Relaxed structures: CaZrO3/La0.5Y0.5ScO3 on PrScO3(001)

Each layer is strained to the substrate's lattice, and an alloy is one ordered cell. In a superlattice, the layers' middles were held while the interfaces relaxed.

A superlattice of the two layers (Ca11La7O72Sc13Y6Zr11), relaxed in r2SCAN:
120
Lattice="5.708 0 0 0 5.708 0 0 0 47.8047" pbc="T T T"
Sc 2.865 2.842 0.046
Zr 5.667 5.689 0.058
O 3.913 1.037 0.367
O 4.583 3.952 0.43
O 0.616 0.248 1.998
Ca 5.676 2.624 2.003
O 2.249 3.093 2.01
Ca 2.91 5.417 2.023
O 4.002 1.143 3.538
O 4.574 4.004 3.55
Zr 0 0.007 4.009
Zr 2.854 2.851 3.977
O 1.143 1.714 4.449
O 1.715 4.574 4.437
Ca 2.792 0.266 5.992
O 3.465 2.621 5.993
Ca 0.058 3.115 5.991
O 5.097 5.479 5.992
O 1.144 1.709 7.538
O 1.71 4.563 7.538
Zr 0 0 7.987
Zr 2.854 2.854 7.987
O 3.998 1.145 8.436
O 4.564 3.999 8.436
O 0.61 0.232 9.983
Ca 5.647 2.593 9.983
O 2.244 3.086 9.983
Ca 2.915 5.447 9.983
O 3.998 1.145 11.531
O 4.564 3.999 11.531
Zr 0 0 11.98
Zr 2.854 2.854 11.98
O 1.144 1.709 12.429
O 1.71 4.563 12.429
Ca 2.793 0.261 13.977
O 3.464 2.622 13.977
Ca 0.061 3.115 13.977
O 5.098 5.476 13.977
O 1.144 1.713 15.514
O 1.714 4.569 15.526
Zr 0.001 0.004 15.966
Zr 2.855 2.854 15.966
O 4.002 1.15 16.427
O 4.567 4.001 16.407
Ca 5.653 2.601 17.944
O 0.615 0.253 17.958
O 2.233 3.081 17.954
Ca 2.913 5.443 17.957
O 3.984 1.133 19.547
O 4.542 4.025 19.45
Zr 5.705 5.7 19.945
Zr 2.862 2.865 19.95
O 1.153 1.709 20.434
O 1.734 4.59 20.35
O 3.452 2.706 21.937
O 5.174 5.452 21.945
La 2.812 0.255 22.053
Ca 0.056 3.075 22.126
O 1.211 1.659 23.525
O 1.762 4.576 23.61
Sc 2.85 2.842 23.988
Sc 0.032 5.685 23.986
O 4.046 1.147 24.369
O 4.616 3.943 24.474
La 2.905 5.442 25.944
O 0.571 0.315 25.97
Y 5.637 2.55 25.966
O 2.143 3.019 25.965
O 4.599 3.951 27.437
O 4.009 1.146 27.509
Sc 2.859 2.854 27.941
Sc 0.002 5.701 27.942
O 1.114 1.75 28.443
O 1.706 4.557 28.369
La 2.81 0.268 29.92
O 3.577 2.678 29.924
Y 0.079 3.144 29.917
O 5.134 5.372 29.925
O 1.113 1.752 31.394
O 1.706 4.563 31.478
Sc 0 0 31.902
Sc 2.854 2.854 31.902
O 4.002 1.145 32.327
O 4.595 3.956 32.411
O 0.571 0.335 33.89
Y 5.63 2.564 33.89
O 2.134 3.027 33.89
La 2.899 5.44 33.89
O 4.595 3.956 35.369
O 4.002 1.145 35.453
Sc 0 0 35.878
Sc 2.854 2.854 35.878
O 1.706 4.563 36.303
O 1.113 1.752 36.387
La 2.809 0.268 37.866
O 3.574 2.681 37.866
Y 0.078 3.144 37.866
O 5.137 5.373 37.866
O 1.109 1.753 39.348
O 1.706 4.563 39.431
Sc 5.706 -0.001 39.85
Sc 2.854 2.852 39.853
O 4 1.142 40.277
O 4.595 3.955 40.364
O 0.569 0.333 41.838
Y 5.634 2.563 41.836
O 2.136 3.022 41.841
La 2.896 5.436 41.839
O 4.601 3.947 43.329
O 4.002 1.139 43.4
Sc 2.858 2.847 43.836
Sc 5.707 5.704 43.815
O 1.697 4.553 44.243
O 1.118 1.738 44.336
La 2.79 0.26 45.822
O 3.568 2.668 45.821
Y 0.081 3.135 45.802
O 5.131 5.391 45.813
O 1.096 1.688 47.277
O 1.606 4.469 47.299
